Relaxed structures: P-3m1 Sb2Te(0001) on P63mc CdS(11-20)

6 cells of Sb2Te(0001) on 2 of CdS(11-20), with [1-100] along [1-100]; the film is strained by +4.4% and −3.9% in the plane and +0.1% along its normal. The learned potential PET-MAD placed the film on the substrate, for up to three pairs of terminations. DFT then relaxed up to 6 Å on each side of the interface, with the rest of the substrate held and the rest of the film rigid, and the same atoms of each slab alone.

The strained slab of P-3m1 Sb2Te(0001) alone (36 Sb and 18 Te atoms), relaxed in r2SCAN+rVV10:
54
Lattice="0 7.1867 0 -13.5215 0 0 0 0 28.8" pbc="T T F"
Sb -9.102 2.687 6.799
Sb -4.595 2.687 6.799
Sb -0.088 2.687 6.799
Sb -11.356 6.281 6.799
Sb -6.848 6.281 6.799
Sb -2.341 6.281 6.799
Sb -9.101 0.233 8.32
Sb -4.594 0.233 8.32
Sb -0.087 0.233 8.32
Sb -11.355 3.826 8.32
Sb -6.848 3.826 8.32
Sb -2.341 3.826 8.32
Sb -11.358 1.33 10.653
Sb -6.851 1.33 10.653
Sb -2.343 1.33 10.653
Sb -9.104 4.923 10.653
Sb -4.597 4.923 10.653
Sb -0.09 4.923 10.653
Sb -9.104 2.459 12.159
Sb -4.597 2.459 12.159
Sb -0.09 2.459 12.159
Sb -11.358 6.052 12.159
Sb -6.851 6.052 12.159
Sb -2.344 6.052 12.159
Te -9.104 0.157 14.729
Te -4.597 0.157 14.729
Te -0.09 0.157 14.729
Te -11.358 3.75 14.729
Te -6.85 3.75 14.729
Te -2.343 3.75 14.729
Sb -11.358 1.316 16.413
Sb -6.851 1.316 16.413
Sb -2.344 1.316 16.413
Sb -9.105 4.91 16.413
Sb -4.598 4.91 16.413
Sb -0.09 4.91 16.413
Te -9.103 2.383 18.329
Te -4.596 2.383 18.329
Te -0.088 2.383 18.329
Te -11.356 5.976 18.329
Te -6.849 5.976 18.329
Te -2.342 5.976 18.329
Sb -11.354 3.493 20.302
Sb -6.846 3.493 20.302
Sb -2.339 3.493 20.302
Sb -9.1 7.087 20.302
Sb -4.593 7.087 20.302
Sb -0.086 7.087 20.302
Te -11.358 1.021 21.966
Te -6.851 1.021 21.966
Te -2.344 1.021 21.966
Te -9.105 4.614 21.966
Te -4.598 4.614 21.966
Te -0.09 4.614 21.966

The interface (36 Cd, 36 S, 36 Sb and 18 Te atoms), relaxed in r2SCAN+rVV10:
126
Lattice="0 7.1867 0 -13.5215 0 0 0 0 48" pbc="T T F"
S -12.779 2.268 6.541
S -6.018 2.268 6.541
S -9.399 4.918 6.545
S -2.638 4.918 6.545
Cd -10.474 2.802 7.159
Cd -3.713 2.802 7.159
Cd -7.093 4.382 7.159
Cd -0.332 4.382 7.159
Cd -6.769 1.165 8.662
Cd -0.008 1.165 8.662
Cd -10.15 6.02 8.666
Cd -3.39 6.02 8.666
S -9.335 1.238 8.762
S -2.574 1.238 8.762
S -12.716 5.948 8.762
S -5.955 5.948 8.762
S -12.713 2.373 10.784
S -5.952 2.373 10.784
S -9.332 4.813 10.785
S -2.571 4.813 10.785
Cd -10.165 2.417 10.855
Cd -3.404 2.417 10.855
Cd -6.784 4.767 10.855
Cd -0.023 4.767 10.855
Cd -13.519 1.198 12.881
S -9.299 1.198 12.881
Cd -6.758 1.198 12.881
S -2.538 1.198 12.881
S -12.679 5.989 12.881
Cd -10.138 5.989 12.881
S -5.918 5.989 12.881
Cd -3.378 5.989 12.881
S -12.679 2.396 14.956
Cd -10.138 2.396 14.956
S -5.918 2.396 14.956
Cd -3.378 2.396 14.956
Cd -13.519 4.791 14.956
S -9.299 4.791 14.956
Cd -6.758 4.791 14.956
S -2.538 4.791 14.956
Cd -13.519 1.198 17.03
S -9.299 1.198 17.03
Cd -6.758 1.198 17.03
S -2.538 1.198 17.03
S -12.679 5.989 17.03
Cd -10.138 5.989 17.03
S -5.918 5.989 17.03
Cd -3.378 5.989 17.03
S -12.703 2.366 19.115
Cd -10.16 2.438 19.059
S -5.926 2.374 19.114
Cd -3.38 2.389 19.091
S -9.307 4.828 19.114
Cd -6.759 4.771 19.077
S -2.562 4.795 19.11
Cd -0.021 4.763 19.063
Cd -13.496 1.129 21.214
Cd -6.789 1.156 21.194
S -2.544 1.206 21.186
S -9.331 1.286 21.157
S -12.715 5.904 21.173
S -5.914 5.96 21.159
Cd -3.353 5.985 21.236
Cd -10.164 6.078 21.178
Cd -3.716 2.705 22.84
Cd -0.259 4.33 22.843
Cd -7.042 4.468 22.836
Cd -10.333 2.837 22.889
S -12.662 2.192 23.32
S -6.08 2.256 23.332
S -2.607 4.842 23.337
S -9.371 5.064 23.319
Te -9.295 3.299 26.331
Te -6.979 6.945 26.283
Te -11.555 6.954 26.283
Te -2.49 7.011 26.318
Te -4.673 3.421 26.379
Te -0.319 3.434 26.381
Sb -9.274 0.905 27.977
Sb -4.744 0.928 27.976
Sb -0.251 0.908 27.981
Sb -11.529 4.526 27.994
Sb -6.994 4.541 28.015
Sb -2.496 4.54 28.039
Te -11.491 2.009 29.943
Te -7.03 2.004 29.941
Te -2.51 2.022 29.95
Te -9.254 5.582 29.959
Te -4.813 5.621 29.961
Te -0.211 5.63 29.971
Sb -9.264 3.082 31.909
Sb -4.757 3.082 31.909
Sb -0.25 3.082 31.909
Sb -11.518 6.675 31.909
Sb -7.011 6.675 31.909
Sb -2.503 6.675 31.909
Te -9.265 0.65 33.594
Te -4.758 0.65 33.594
Te -0.251 0.65 33.594
Te -11.518 4.243 33.594
Te -7.011 4.243 33.594
Te -2.504 4.243 33.594
Sb -11.517 1.942 36.164
Sb -7.01 1.942 36.164
Sb -2.502 1.942 36.164
Sb -9.263 5.536 36.164
Sb -4.756 5.536 36.164
Sb -0.249 5.536 36.164
Sb -9.262 3.074 37.663
Sb -4.755 3.074 37.663
Sb -0.248 3.074 37.663
Sb -11.516 6.667 37.663
Sb -7.009 6.667 37.663
Sb -2.502 6.667 37.663
Sb -9.258 0.603 39.984
Sb -4.751 0.603 39.984
Sb -0.244 0.603 39.984
Sb -11.511 4.196 39.984
Sb -7.004 4.196 39.984
Sb -2.497 4.196 39.984
Sb -11.512 1.731 41.493
Sb -7.005 1.731 41.493
Sb -2.498 1.731 41.493
Sb -9.259 5.325 41.493
Sb -4.751 5.325 41.493
Sb -0.244 5.325 41.493

The strained slab of P-3m1 Sb2Te(0001) alone (36 Sb and 18 Te atoms), relaxed in r2SCAN+rVV10:
54
Lattice="0 7.1867 0 -13.5215 0 0 0 0 28.8" pbc="T T F"
Te -9.262 3.393 6.813
Te -4.755 3.393 6.812
Te -0.248 3.393 6.812
Te -11.516 6.987 6.812
Te -7.009 6.987 6.812
Te -2.501 6.987 6.812
Sb -9.262 0.936 8.473
Sb -4.755 0.936 8.473
Sb -0.248 0.936 8.473
Sb -11.516 4.53 8.473
Sb -7.008 4.53 8.473
Sb -2.501 4.529 8.473
Te -11.516 2.03 10.43
Te -7.009 2.03 10.43
Te -2.502 2.029 10.43
Te -9.263 5.623 10.43
Te -4.756 5.623 10.43
Te -0.248 5.623 10.43
Sb -9.262 3.1 12.378
Sb -4.755 3.1 12.378
Sb -0.248 3.1 12.378
Sb -11.516 6.694 12.378
Sb -7.009 6.694 12.378
Sb -2.502 6.694 12.378
Te -9.263 0.669 14.063
Te -4.756 0.669 14.063
Te -0.249 0.669 14.063
Te -11.517 4.262 14.063
Te -7.01 4.262 14.063
Te -2.503 4.262 14.063
Sb -11.515 1.961 16.634
Sb -7.008 1.961 16.634
Sb -2.501 1.961 16.634
Sb -9.262 5.555 16.634
Sb -4.754 5.555 16.634
Sb -0.247 5.555 16.634
Sb -9.261 3.093 18.132
Sb -4.754 3.093 18.132
Sb -0.246 3.093 18.132
Sb -11.514 6.686 18.132
Sb -7.007 6.686 18.132
Sb -2.5 6.686 18.132
Sb -9.256 0.621 20.453
Sb -4.749 0.621 20.453
Sb -0.242 0.621 20.453
Sb -11.51 4.215 20.453
Sb -7.003 4.215 20.453
Sb -2.495 4.215 20.453
Sb -11.511 1.75 21.963
Sb -7.003 1.75 21.963
Sb -2.496 1.75 21.963
Sb -9.257 5.344 21.963
Sb -4.75 5.344 21.963
Sb -0.243 5.344 21.963
